Relaxed surfaces of ZrHfS4Se2 (Pm)

Miller indices refer to the conventional cell with roughly a = 10.4 Å, b = 3.7 Å, c = 9.3 Å, beta = 97.5°. A slab's termination, or an adsorbate's site, needn't be the most stable one. Unless it was free, the lattice is the bulk crystal's, which may come from another functional.

A (001) slab (4 Hf, 16 S, 8 Se and 4 Zr atoms), relaxed in r2SCAN+rVV10 with the first 12 atoms held:
32
Lattice="3.6545 0 0 0 10.3708 0 0 0 30.2581" pbc="T T F"
Hf 1.827 1.936 11.92
Hf 1.827 7.125 11.965
S 0 0.884 13.449
S 0 2.964 13.478
Se 0 5.949 13.621
Se 0 8.294 13.626
Se 1.827 1.799 16.635
Se 1.827 9.833 16.632
S 1.827 4.793 16.779
S 1.827 6.863 16.806
Zr 0 0.628 18.312
Zr 0 5.816 18.357
Se 1.827 0.51 7.492
Se 1.827 8.544 7.488
S 1.827 3.507 7.656
S 1.827 5.577 7.673
Zr 0 4.534 9.229
Zr 0 9.711 9.174
S 0 1.941 10.095
S 0 7.12 10.139
S 1.827 9.719 11.028
S 1.827 4.525 11.078
S 0 3.227 19.223
S 0 8.405 19.277
S 1.827 0.633 20.166
S 1.827 5.81 20.207
Hf 1.827 3.218 21.048
Hf 1.827 8.412 21.105
S 0 2.17 22.58
S 0 4.25 22.598
Se 0 7.238 22.763
Se 0 9.584 22.767

A (102) slab (6 Hf, 24 S, 12 Se and 6 Zr atoms), relaxed in r2SCAN+rVV10 with the first 24 atoms held:
48
Lattice="3.6545 0 0 0 23.8449 0 0 0 30.0761" pbc="T T F"
S 1.827 8.552 12.24
Hf 1.827 18.317 12.817
Se 0 22.675 12.852
S 1.827 15.587 12.991
S 0 12.843 13.16
Se 1.827 5.731 13.254
Zr 0 10.101 13.306
S 0 19.863 13.863
Se 1.827 3.572 14.146
S 0 17.931 14.633
Hf 1.827 13.548 14.844
S 1.827 10.805 15.019
S 0 8.043 15.101
Zr 0 5.292 15.251
S 1.827 0.895 15.444
Se 0 15.263 15.93
S 1.827 22.817 16.212
Hf 1.827 8.737 16.789
Se 0 13.095 16.824
S 1.827 6.007 16.963
S 0 3.263 17.132
Se 1.827 19.996 17.226
Zr 0 0.521 17.277
S 0 10.283 17.835
S 1.827 20.14 7.466
S 1.827 18.182 8.155
S 0 22.39 9.154
Se 1.827 15.329 9.286
Zr 0 19.689 9.268
Se 1.827 13.158 10.149
Hf 1.827 22.838 10.837
S 1.827 20.288 11.042
S 0 17.617 11.117
Zr 0 14.875 11.276
S 1.827 10.476 11.471
Se 0 0.883 11.671
Se 1.827 17.934 18.369
S 0 8.35 18.604
Hf 1.827 3.962 18.824
S 1.827 1.232 18.999
S 0 22.395 19.072
Zr 0 19.807 19.262
Se 0 5.678 19.92
Se 0 3.504 20.798
Hf 1.827 22.992 20.814
S 1.827 20.307 20.952
S 0 0.658 21.892
S 0 22.544 22.603

A (101) slab (4 Hf, 16 S, 8 Se and 4 Zr atoms), relaxed in r2SCAN+rVV10 with the first 12 atoms held:
32
Lattice="3.6545 0 0 0 14.8075 0 0 0 28.8368" pbc="T T F"
Se 1.827 6.128 11.928
Zr 0 8.082 12.531
Hf 1.827 11.813 13.089
S 0 13.583 13.681
S 1.827 3.897 13.896
S 1.827 9.23 13.989
S 0 6.632 14.887
S 0 11.928 14.941
S 1.827 2.251 15.151
Zr 0 4.03 15.763
Hf 1.827 7.762 16.32
Se 0 9.706 16.906
S 1.827 12.171 7.467
S 0 14.799 8.488
S 1.827 10.482 8.673
Zr 0 12.235 9.328
Hf 1.827 0.899 9.974
Se 0 2.959 10.174
Se 1.827 7.97 10.485
S 1.827 13.298 10.876
S 0 10.696 11.636
Se 0 1.394 11.944
Se 1.827 14.428 16.915
S 1.827 5.166 17.232
S 0 2.558 18
Se 0 7.859 18.353
Se 1.827 12.854 18.664
Zr 0 0.109 18.911
Hf 1.827 3.613 19.517
S 0 5.362 20.14
S 1.827 1.076 20.384
S 0 3.675 21.363
